Relaxed structures: I41/a CaZnF4(101) on Pm-3m Ca3PN(110)

3 cells of CaZnF4(101) on 3 of Ca3PN(110), with [11-1] along [1-10]; the film is strained by +1.1% and −2.8% in the plane and +0.8% along its normal. The learned potential PET-MAD placed the film on the substrate, for up to three pairs of terminations. DFT then relaxed up to 6 Å on each side of the interface, with the rest of the substrate held and the rest of the film rigid, and the same atoms of each slab alone.

The interface (87 Ca, 96 F, 21 N, 21 P and 24 Zn atoms), relaxed in r2SCAN+rVV10:
249
Lattice="0 6.6432 0 -14.0923 0 0 0 0 56" pbc="T T F"
Ca -11.749 5.434 7.195
Ca -7.052 5.434 7.195
Ca -2.354 5.434 7.195
Ca -9.398 3.083 8.23
Ca -4.7 3.083 8.23
Ca -0.003 3.083 8.23
N -11.748 3.471 8.256
N -7.05 3.471 8.256
N -2.353 3.471 8.256
P -9.402 6.525 8.541
P -4.705 6.525 8.541
P -0.007 6.525 8.541
Ca -11.744 1.42 9.718
Ca -7.047 1.42 9.718
Ca -2.349 1.42 9.718
Ca -11.744 4.696 10.222
Ca -7.047 4.696 10.222
Ca -2.349 4.696 10.222
Ca -9.395 0.044 11.622
Ca -4.698 0.044 11.622
Ca 0 0.044 11.622
N -11.746 6.624 11.612
N -7.048 6.624 11.612
N -2.351 6.624 11.612
P -9.402 3.273 11.685
P -4.704 3.273 11.685
P -0.007 3.273 11.685
Ca -11.744 1.661 13.266
Ca -7.046 1.661 13.266
Ca -2.349 1.661 13.266
Ca -11.744 4.982 13.266
Ca -7.046 4.982 13.266
Ca -2.349 4.982 13.266
P -9.395 0 14.927
P -4.697 0 14.927
P 0 0 14.927
N -11.744 3.322 14.927
Ca -9.395 3.322 14.927
N -7.046 3.322 14.927
Ca -4.697 3.322 14.927
N -2.349 3.322 14.927
Ca 0 3.322 14.927
Ca -11.744 1.661 16.587
Ca -7.046 1.661 16.587
Ca -2.349 1.661 16.587
Ca -11.744 4.982 16.587
Ca -7.046 4.982 16.587
Ca -2.349 4.982 16.587
N -11.744 0 18.248
Ca -9.395 0 18.248
N -7.046 0 18.248
Ca -4.697 0 18.248
N -2.349 0 18.248
Ca 0 0 18.248
P -9.395 3.322 18.248
P -4.697 3.322 18.248
P 0 3.322 18.248
Ca -11.744 1.661 19.909
Ca -7.046 1.661 19.909
Ca -2.349 1.661 19.909
Ca -11.744 4.982 19.909
Ca -7.046 4.982 19.909
Ca -2.349 4.982 19.909
P -9.395 0 21.57
P -4.697 0 21.57
P 0 0 21.57
N -11.744 3.322 21.57
Ca -9.395 3.322 21.57
N -7.046 3.322 21.57
Ca -4.697 3.322 21.57
N -2.349 3.322 21.57
Ca 0 3.322 21.57
Ca -11.744 1.661 23.231
Ca -7.046 1.661 23.231
Ca -2.349 1.661 23.231
Ca -11.744 4.982 23.231
Ca -7.046 4.982 23.231
Ca -2.349 4.982 23.231
Ca -9.349 0.08 24.727
P -9.297 3.217 24.71
P -4.766 3.216 24.709
P -14.084 3.366 24.697
Ca -4.734 0.13 24.753
N -11.711 6.58 24.912
N -7.039 6.561 24.986
N -2.395 6.59 24.982
Ca -0.009 6.577 24.959
Ca -11.42 4.548 26.16
Ca -2.772 4.614 26.314
Ca -6.955 4.594 26.421
Ca -11.551 1.242 26.843
Ca -7.048 1.34 26.921
Ca -2.52 1.279 26.936
Ca -14.089 3.046 27.591
P -9.382 6.157 27.785
N -11.685 3.261 27.977
P -4.79 6.278 27.977
P -14.013 0.144 28.084
N -2.326 3.358 28.15
N -7.063 3.226 28.373
Ca -9.409 3.24 28.627
Ca -4.641 3.07 28.795
Ca -12.187 4.816 29.413
Ca -1.555 5.003 29.537
Zn -9.716 0.407 29.726
Ca -6.968 5.011 29.828
F -13.948 3.486 29.898
Zn -13.898 1.319 30.093
Zn -4.312 6.574 30.141
F -3.934 1.787 30.57
F -9.576 2.055 30.779
F -5.012 4.101 30.979
F -8.439 6.367 31.022
F -10.912 4.434 31.212
F -2.848 5.63 31.31
F -0.037 5.834 31.318
F -12.248 1.116 31.354
F -1.102 1.796 31.589
F -5.777 6.591 31.558
F -7.608 3.842 31.689
Ca -7.48 1.584 31.854
Ca -2.969 3.22 31.93
Ca -12.183 5.734 32.46
Ca -10.921 2.529 32.678
F -12.886 3.641 32.909
Ca -1.48 0.052 32.982
Ca -6.118 4.773 33.036
F -3.34 1.371 33.121
F -10.591 0.3 33.36
F -1.546 4.379 33.353
F -6.167 2.393 33.509
F -7.598 6.482 33.454
F -8.866 2.214 33.635
F -4.104 4.008 33.767
F -13.568 6.244 34.046
F -10.476 4.349 34.201
Zn -9.218 5.793 34.174
Zn -4.811 1.354 34.328
Zn -0.099 3.563 34.309
F -0.751 1.801 34.651
F -5.271 6.185 34.748
F -11.938 2.147 34.941
F -7.512 4.337 34.966
F -2.499 6.437 35.04
Zn -8.089 2.501 35.342
Zn -3.4 4.793 35.393
Zn -12.737 0.529 35.535
F -4.048 2.095 35.896
F -13.443 4.309 35.896
F -8.746 6.524 35.896
F -6.652 1.586 36.22
F -1.954 3.8 36.22
F -11.349 6.015 36.22
Ca -1.967 1.485 36.631
Ca -11.362 3.699 36.631
Ca -6.664 5.914 36.631
F -0.05 0.202 36.76
F -9.445 2.416 36.76
F -4.748 4.63 36.76
F -11.904 1.685 37.669
F -7.207 3.899 37.669
F -2.509 6.113 37.669
Ca -9.988 0.401 37.798
Ca -5.29 2.615 37.798
Ca -0.593 4.829 37.798
F -5.297 0.303 38.21
F -0.599 2.517 38.21
F -9.994 4.732 38.21
F -3.205 2.009 38.529
F -12.6 4.223 38.529
F -7.903 6.438 38.529
Zn -13.266 1.503 39.023
Zn -8.569 3.717 39.023
Zn -3.871 5.932 39.023
F -9.274 1.969 39.44
F -4.576 4.184 39.44
F -13.971 6.398 39.44
F -11.207 0.062 39.748
F -6.51 2.276 39.748
F -1.813 4.491 39.748
Zn -7.202 0.523 40.169
Zn -2.505 2.737 40.169
Zn -11.9 4.952 40.169
F -3.169 0.023 40.658
F -12.564 2.238 40.658
F -7.867 4.452 40.658
F -1.076 1.729 40.982
F -10.47 3.943 40.982
F -5.773 6.158 40.982
Ca -10.483 1.628 41.393
Ca -5.785 3.842 41.393
Ca -1.088 6.057 41.393
F -8.566 0.344 41.522
F -3.869 2.559 41.522
F -13.264 4.773 41.522
F -6.328 1.827 42.431
F -1.63 4.042 42.431
F -11.025 6.256 42.431
Ca -4.412 0.543 42.56
Ca -13.806 2.758 42.56
Ca -9.109 4.972 42.56
F -13.813 0.446 42.972
F -9.115 2.66 42.972
F -4.418 4.875 42.972
F -11.721 2.152 43.291
F -7.024 4.366 43.291
F -2.326 6.58 43.291
Zn -7.624 1.712 43.893
Zn -2.927 3.926 43.893
Zn -12.322 6.141 43.893
F -3.632 2.135 44.125
F -13.027 4.349 44.125
F -8.33 6.564 44.125
F -5.534 0.187 44.558
F -0.837 2.401 44.558
F -10.232 4.615 44.558
Zn -1.253 0.502 44.775
Zn -10.648 2.716 44.775
Zn -5.95 4.931 44.775
F -11.278 0.403 45.342
F -6.581 2.617 45.342
F -1.884 4.832 45.342
F -9.056 1.949 45.542
F -4.358 4.163 45.542
F -13.753 6.377 45.542
Ca -4.646 1.688 46.13
Ca -14.04 3.902 46.13
Ca -9.343 6.117 46.13
F -2.565 0.679 46.238
F -11.96 2.893 46.238
F -7.262 5.108 46.238
F -0.211 1.773 47.181
F -9.606 3.987 47.181
F -4.909 6.202 47.181
Ca -12.385 0.743 47.386
Ca -7.687 2.958 47.386
Ca -2.99 5.172 47.386
F -8.297 0.683 47.715
F -3.599 2.897 47.715
F -12.994 5.111 47.715
F -6.019 1.629 48.004
Zn -1.961 1.9 48.022
F -1.321 3.843 48.004
Zn -11.356 4.115 48.022
F -10.716 6.058 48.004
Zn -6.659 6.329 48.022
F -2.288 0.215 48.793
F -11.682 2.429 48.793
F -6.985 4.643 48.793

The strained slab of I41/a CaZnF4(101) alone (24 Ca, 96 F and 24 Zn atoms), relaxed in r2SCAN+rVV10:
144
Lattice="0 6.6432 0 -14.0923 0 0 0 0 32" pbc="T T F"
F -4.136 1.719 6.821
F -13.531 3.934 6.821
F -8.834 6.148 6.821
Zn -4.466 0.03 7.573
F -0.399 0.312 7.612
Zn -13.861 2.245 7.573
F -9.793 2.527 7.612
Zn -9.163 4.459 7.573
F -5.096 4.741 7.612
F -12.215 1.271 7.88
F -7.517 3.485 7.88
F -2.82 5.699 7.88
Ca -8.124 1.198 8.224
Ca -3.426 3.412 8.224
Ca -12.821 5.627 8.224
F -6.206 0.171 8.413
F -1.508 2.386 8.413
F -10.903 4.6 8.413
F -3.849 1.277 9.365
F -13.244 3.492 9.365
F -8.546 5.706 9.365
Ca -1.781 0.258 9.477
Ca -11.176 2.473 9.477
Ca -6.478 4.687 9.477
F -6.759 2.213 10.039
F -2.062 4.427 10.039
F -11.456 6.642 10.039
F -9.241 1.548 10.255
F -4.544 3.762 10.255
F -13.939 5.977 10.255
Zn -5.172 1.442 10.817
Zn -0.475 3.657 10.817
Zn -9.869 5.871 10.817
F -0.895 1.76 11.041
F -10.289 3.974 11.041
F -5.592 6.188 11.041
F -12.198 2.022 11.47
F -7.501 4.237 11.47
F -2.803 6.451 11.47
Zn -12.9 0.233 11.715
Zn -8.202 2.447 11.714
Zn -3.505 4.662 11.714
F -4.107 2.013 12.301
F -13.501 4.227 12.301
F -8.804 6.442 12.301
F -6.71 1.504 12.625
F -2.013 3.719 12.625
F -11.408 5.933 12.625
Ca -2.025 1.403 13.036
Ca -11.42 3.617 13.036
Ca -6.723 5.832 13.036
F -0.109 0.12 13.165
F -9.503 2.334 13.165
F -4.806 4.548 13.165
F -11.962 1.603 14.074
F -7.265 3.817 14.074
F -2.567 6.032 14.074
Ca -10.046 0.319 14.203
Ca -5.349 2.533 14.203
Ca -0.651 4.747 14.203
F -5.355 0.221 14.615
F -0.658 2.436 14.615
F -10.052 4.65 14.615
F -3.264 1.927 14.934
F -12.659 4.141 14.934
F -7.961 6.356 14.934
Zn -13.325 1.421 15.428
Zn -8.627 3.635 15.428
Zn -3.93 5.85 15.428
F -9.332 1.887 15.845
F -4.635 4.102 15.845
F -14.029 6.316 15.845
F -6.568 2.194 16.153
F -1.871 4.409 16.153
F -11.266 6.623 16.153
Zn -7.26 0.441 16.573
Zn -2.563 2.655 16.573
Zn -11.958 4.87 16.573
F -12.623 2.156 17.063
F -7.925 4.37 17.063
F -3.228 6.585 17.063
F -1.134 1.647 17.387
F -10.529 3.861 17.387
F -5.831 6.076 17.387
Ca -10.541 1.546 17.798
Ca -5.844 3.76 17.798
Ca -1.146 5.975 17.798
F -8.624 0.262 17.927
F -3.927 2.477 17.927
F -13.322 4.691 17.927
F -6.386 1.746 18.836
F -1.689 3.96 18.836
F -11.083 6.174 18.836
Ca -4.47 0.461 18.965
Ca -13.865 2.676 18.965
Ca -9.167 4.89 18.965
F -13.871 0.364 19.377
F -9.174 2.578 19.377
F -4.476 4.793 19.377
F -11.78 2.07 19.696
F -7.082 4.284 19.696
F -2.385 6.499 19.696
Zn -7.683 1.63 20.298
Zn -2.985 3.845 20.298
Zn -12.38 6.059 20.298
F -3.691 2.053 20.53
F -13.085 4.268 20.53
F -8.388 6.482 20.53
F -5.593 0.105 20.963
F -0.895 2.319 20.963
F -10.29 4.534 20.963
Zn -1.311 0.42 21.18
Zn -10.706 2.635 21.18
Zn -6.009 4.849 21.18
F -11.337 0.321 21.747
F -6.639 2.535 21.747
F -1.942 4.75 21.747
F -9.114 1.867 21.947
F -4.416 4.081 21.947
F -13.811 6.296 21.947
Ca -4.704 1.606 22.535
Ca -0.006 3.82 22.535
Ca -9.401 6.035 22.535
F -2.623 0.597 22.643
F -12.018 2.811 22.643
F -7.321 5.026 22.643
F -0.269 1.691 23.586
F -9.664 3.905 23.586
F -4.967 6.12 23.586
Ca -12.443 0.661 23.791
Ca -7.746 2.876 23.791
Ca -3.048 5.09 23.791
F -8.355 0.601 24.12
F -3.658 2.815 24.12
F -13.052 5.029 24.12
F -6.077 1.547 24.409
Zn -2.019 1.818 24.427
F -1.38 3.761 24.409
Zn -11.414 4.033 24.427
F -10.775 5.976 24.409
Zn -6.717 6.247 24.427
F -2.346 0.133 25.198
F -11.741 2.347 25.198
F -7.043 4.561 25.198

The interface (87 Ca, 96 F, 21 N, 21 P and 24 Zn atoms), relaxed in r2SCAN+rVV10:
249
Lattice="0 6.6432 0 -14.0923 0 0 0 0 56" pbc="T T F"
Ca -11.749 5.434 7.145
Ca -7.052 5.434 7.145
Ca -2.354 5.434 7.145
Ca -9.398 3.083 8.18
Ca -4.7 3.083 8.18
Ca -0.003 3.083 8.18
N -11.748 3.471 8.205
N -7.05 3.471 8.205
N -2.353 3.471 8.205
P -9.402 6.525 8.491
P -4.705 6.525 8.491
P -0.007 6.525 8.491
Ca -11.744 1.42 9.668
Ca -7.047 1.42 9.668
Ca -2.349 1.42 9.668
Ca -11.744 4.696 10.172
Ca -7.047 4.696 10.172
Ca -2.349 4.696 10.172
Ca -9.395 0.044 11.572
Ca -4.698 0.044 11.572
Ca 0 0.044 11.572
P -9.402 3.273 11.634
P -4.704 3.273 11.634
P -0.007 3.273 11.634
N -11.746 6.624 11.561
N -7.048 6.624 11.561
N -2.351 6.624 11.561
Ca -11.744 1.661 13.216
Ca -7.046 1.661 13.216
Ca -2.349 1.661 13.216
Ca -11.744 4.982 13.216
Ca -7.046 4.982 13.216
Ca -2.349 4.982 13.216
P -9.395 0 14.876
P -4.697 0 14.876
P 0 0 14.876
N -11.744 3.322 14.876
Ca -9.395 3.322 14.876
N -7.046 3.322 14.876
Ca -4.697 3.322 14.876
N -2.349 3.322 14.876
Ca 0 3.322 14.876
Ca -11.744 1.661 16.537
Ca -7.046 1.661 16.537
Ca -2.349 1.661 16.537
Ca -11.744 4.982 16.537
Ca -7.046 4.982 16.537
Ca -2.349 4.982 16.537
N -11.744 0 18.198
Ca -9.395 0 18.198
N -7.046 0 18.198
Ca -4.697 0 18.198
N -2.349 0 18.198
Ca 0 0 18.198
P -9.395 3.322 18.198
P -4.697 3.322 18.198
P 0 3.322 18.198
Ca -11.744 1.661 19.859
Ca -7.046 1.661 19.859
Ca -2.349 1.661 19.859
Ca -11.744 4.982 19.859
Ca -7.046 4.982 19.859
Ca -2.349 4.982 19.859
P -9.395 0 21.519
P -4.697 0 21.519
P 0 0 21.519
N -11.744 3.322 21.519
Ca -9.395 3.322 21.519
N -7.046 3.322 21.519
Ca -4.697 3.322 21.519
N -2.349 3.322 21.519
Ca 0 3.322 21.519
Ca -11.744 1.661 23.18
Ca -7.046 1.661 23.18
Ca -2.349 1.661 23.18
Ca -11.744 4.982 23.18
Ca -7.046 4.982 23.18
Ca -2.349 4.982 23.18
Ca -9.417 0.223 24.635
P -9.438 3.251 24.558
P -4.629 3.334 24.624
P -0.037 3.28 24.858
Ca -14.053 6.595 24.864
N -11.716 6.584 24.867
Ca -4.771 6.609 24.919
N -2.34 6.601 24.854
N -7.138 6.592 24.953
Ca -11.432 4.602 26.208
Ca -2.382 4.787 26.282
Ca -7.676 4.698 26.399
Ca -2.269 1.409 26.662
Ca -11.701 1.324 26.812
Ca -7.25 1.233 27.004
Ca -4.867 3.13 27.421
P -4.539 0.031 27.905
Ca -14.072 3.288 27.939
P -0.064 6.532 27.998
N -11.74 3.302 28.083
P -9.539 6.449 28.111
N -2.572 3.305 28.24
N -7.116 3.36 28.167
Ca -9.486 2.912 28.979
Ca -11.933 5.187 29.261
Ca -2.396 5.253 29.463
Ca -6.101 4.942 29.579
Ca -3.381 2.098 30.051
F -13.666 3.487 30.489
Ca -13.778 1.151 30.618
F -5.49 2.861 30.608
F -1.924 0.435 30.841
F -10.61 4.399 30.895
Ca -9.038 6.184 30.879
F -8.734 1.812 31.08
F -4.25 5.494 31.051
F -6.82 6.386 31.242
F -2.171 3.824 31.332
F -11.864 1.979 31.648
F -12.862 5.932 31.584
Zn -7.056 2.588 31.758
Zn -12.405 4.011 31.919
F -8.11 4.324 32.158
Zn -3.246 6.497 32.285
F -3.465 1.782 32.492
F -0.459 1.622 32.721
F -10.077 6.304 32.823
F -5.7 3.832 32.946
Zn -1.549 3.211 33.02
Zn -6.324 5.647 32.958
Zn -10.826 1.4 33.13
F -6.768 1.478 33.392
F -11.483 3.818 33.61
F -14.026 4.259 33.614
F -2.054 5.959 33.651
F -4.697 6.443 33.8
F -9.354 2.239 33.953
Ca -4.775 2.268 34.314
Ca -9.411 4.506 34.264
Ca -0.022 6.62 34.296
F -12.23 1.25 34.449
F -2.795 3.509 34.447
F -7.501 5.746 34.477
F -0.589 1.993 35.355
F -9.947 6.432 35.423
Ca -8.068 1.11 35.465
Ca -12.775 3.292 35.479
F -5.201 4.172 35.495
Ca -3.378 5.498 35.527
F -3.394 1.187 35.88
F -8.092 3.402 35.88
F -12.789 5.616 35.88
F -6 1.696 36.199
F -10.698 3.91 36.199
F -1.303 6.125 36.199
Zn -1.969 2.202 36.693
Zn -6.667 4.416 36.693
Zn -11.364 6.631 36.693
F -12.069 1.735 37.11
F -2.674 3.95 37.11
F -7.371 6.164 37.11
F -9.305 1.428 37.418
F -14.003 3.643 37.418
F -4.608 5.857 37.418
Zn -5.3 0.967 37.838
Zn -9.997 3.182 37.838
Zn -0.602 5.396 37.838
F -1.267 1.467 38.328
F -5.965 3.681 38.328
F -10.662 5.896 38.328
F -3.871 1.976 38.652
F -8.568 4.19 38.652
F -13.265 6.405 38.652
Ca -13.278 2.077 39.063
Ca -3.883 4.291 39.063
Ca -8.58 6.506 39.063
F -6.664 1.146 39.192
F -11.361 3.36 39.192
F -1.967 5.575 39.192
F -9.123 1.877 40.101
F -13.82 4.092 40.101
F -4.425 6.306 40.101
Ca -2.509 0.947 40.23
Ca -7.207 3.161 40.23
Ca -11.904 5.376 40.23
F -11.91 1.044 40.642
F -2.516 3.259 40.642
F -7.213 5.473 40.642
F -0.424 1.553 40.961
F -5.122 3.767 40.961
F -9.819 5.982 40.961
Zn -10.485 2.059 41.455
Zn -1.09 4.274 41.455
Zn -5.788 6.488 41.455
F -6.492 1.593 41.872
F -11.19 3.807 41.872
F -1.795 6.021 41.872
F -3.729 1.286 42.18
F -8.426 3.5 42.18
F -13.124 5.714 42.18
Zn -13.816 0.825 42.6
Zn -4.421 3.039 42.6
Zn -9.118 5.253 42.6
F -9.783 1.324 43.09
F -0.388 3.539 43.09
F -5.086 5.753 43.09
F -12.386 1.833 43.414
F -2.992 4.047 43.414
F -7.689 6.262 43.414
F -1.177 1.065 43.81
Ca -7.706 1.943 43.822
F -5.875 3.279 43.81
Ca -12.403 4.157 43.822
F -10.572 5.494 43.81
Ca -3.009 6.372 43.822
Ca -11.017 0.773 44.962
F -3.518 1.696 45.009
Ca -1.622 2.988 44.962
F -8.215 3.91 45.009
Ca -6.319 5.202 44.962
F -12.913 6.125 45.009
F -6.346 0.877 45.359
F -11.043 3.091 45.359
F -1.648 5.306 45.359
F -8.944 1.408 45.814
F -13.641 3.622 45.814
F -4.247 5.837 45.814
F -0.712 1.279 46.407
Zn -4.884 1.571 46.416
F -5.41 3.493 46.407
Zn -9.582 3.785 46.416
F -10.107 5.707 46.407
Zn -0.187 6 46.416
F -11.886 1.232 47.145
F -2.491 3.446 47.145
F -7.188 5.66 47.145
Zn -8.005 0.85 47.423
Zn -12.702 3.065 47.423
Zn -3.307 5.279 47.423
F -3.768 0.869 47.84
F -8.466 3.083 47.84
F -13.163 5.298 47.84
F -6.322 1.611 48.059
F -11.02 3.826 48.059
F -1.625 6.04 48.059
Ca -1.745 1.672 48.261
Ca -6.442 3.887 48.261
Ca -11.14 6.101 48.261
F -9.189 0.279 48.832
F -13.887 2.494 48.832
F -4.492 4.708 48.832

The strained slab of I41/a CaZnF4(101) alone (24 Ca, 96 F and 24 Zn atoms), relaxed in r2SCAN+rVV10:
144
Lattice="0 6.6432 0 -14.0923 0 0 0 0 32" pbc="T T F"
F -2.016 0.578 6.821
F -6.715 2.794 6.818
F -11.41 5.006 6.822
Ca -0.067 1.407 7.381
Ca -4.765 3.622 7.382
Ca -9.461 5.834 7.38
F -9.582 1.466 7.575
F -0.187 3.682 7.577
F -4.884 5.898 7.577
F -12.133 2.21 7.806
F -2.74 4.425 7.805
F -7.436 6.639 7.804
Zn -3.205 0.012 8.229
Zn -7.902 2.223 8.229
Zn -12.599 4.439 8.23
F -4.004 1.853 8.499
F -8.702 4.065 8.499
F -13.397 6.282 8.499
Zn -11.014 1.513 9.227
F -1.087 1.804 9.239
Zn -1.619 3.728 9.227
F -5.782 4.02 9.24
Zn -6.316 5.942 9.227
F -10.481 6.234 9.238
F -6.941 1.662 9.826
F -11.639 3.878 9.826
F -2.245 6.093 9.825
F -9.53 2.2 10.264
F -0.136 4.415 10.266
F -4.834 6.629 10.266
F -12.371 1.382 10.643
F -2.976 3.596 10.643
F -7.673 5.811 10.641
Ca -0.177 0.092 10.68
Ca -4.875 2.306 10.68
Ca -9.572 4.521 10.68
Ca -8.19 1.137 11.822
F -0.622 2.014 11.832
Ca -12.887 3.352 11.822
F -5.321 4.227 11.832
Ca -3.493 5.566 11.822
F -10.019 6.442 11.832
F -3.503 1.243 12.23
F -8.201 3.457 12.23
F -12.898 5.672 12.23
F -6.109 1.752 12.549
F -10.807 3.966 12.549
F -1.412 6.18 12.549
Zn -11.473 0.043 13.043
Zn -2.078 2.257 13.043
Zn -6.775 4.472 13.043
F -12.178 1.791 13.46
F -2.783 4.005 13.46
F -7.48 6.22 13.46
F -9.414 1.484 13.768
F -0.019 3.699 13.768
F -4.717 5.913 13.768
Zn -5.409 1.023 14.188
Zn -10.106 3.237 14.188
Zn -0.711 5.452 14.188
F -1.376 1.523 14.678
F -6.073 3.737 14.678
F -10.771 5.951 14.678
F -3.98 2.031 15.002
F -8.677 4.246 15.002
F -13.374 6.46 15.002
Ca -13.387 2.133 15.413
Ca -3.992 4.347 15.413
Ca -8.689 6.561 15.413
F -6.773 1.202 15.542
F -11.47 3.416 15.542
F -2.075 5.63 15.542
F -9.232 1.933 16.451
F -13.929 4.147 16.451
F -4.534 6.362 16.451
Ca -2.618 1.003 16.58
Ca -7.316 3.217 16.58
Ca -12.013 5.432 16.58
F -12.019 1.1 16.992
F -2.624 3.315 16.992
F -7.322 5.529 16.992
F -0.533 1.609 17.311
F -5.23 3.823 17.311
F -9.928 6.037 17.311
Zn -10.594 2.115 17.805
Zn -1.199 4.329 17.805
Zn -5.897 6.544 17.805
F -6.601 1.648 18.222
F -11.299 3.863 18.222
F -1.904 6.077 18.222
F -3.838 1.341 18.53
F -8.535 3.556 18.53
F -13.233 5.77 18.53
Zn -13.925 0.88 18.95
Zn -4.53 3.095 18.95
Zn -9.227 5.309 18.95
F -9.892 1.38 19.44
F -0.497 3.594 19.44
F -5.195 5.809 19.44
F -12.495 1.889 19.764
F -3.101 4.103 19.764
F -7.798 6.318 19.764
F -1.286 1.121 20.16
Ca -7.815 1.999 20.171
F -5.984 3.335 20.16
Ca -12.512 4.213 20.171
F -10.681 5.55 20.16
Ca -3.118 6.427 20.171
Ca -11.126 0.829 21.311
Ca -1.731 3.043 21.311
Ca -6.428 5.258 21.311
F -3.627 1.752 21.359
F -8.324 3.966 21.359
F -13.022 6.181 21.359
F -6.455 0.932 21.709
F -11.152 3.147 21.709
F -1.757 5.361 21.709
F -9.053 1.464 22.164
F -13.75 3.678 22.164
F -4.355 5.893 22.164
F -0.821 1.334 22.757
Zn -4.993 1.627 22.766
F -5.519 3.549 22.757
Zn -9.691 3.841 22.766
F -10.216 5.763 22.757
Zn -0.296 6.055 22.766
F -11.994 1.287 23.495
F -2.6 3.502 23.495
F -7.297 5.716 23.495
Zn -8.114 0.906 23.773
Zn -12.811 3.12 23.773
Zn -3.416 5.335 23.773
F -3.877 0.925 24.19
F -8.574 3.139 24.19
F -13.272 5.353 24.19
F -6.431 1.667 24.409
F -11.128 3.881 24.409
F -1.734 6.096 24.409
Ca -1.854 1.728 24.611
Ca -6.551 3.943 24.611
Ca -11.249 6.157 24.611
F -9.298 0.335 25.182
F -13.996 2.55 25.182
F -4.601 4.764 25.182
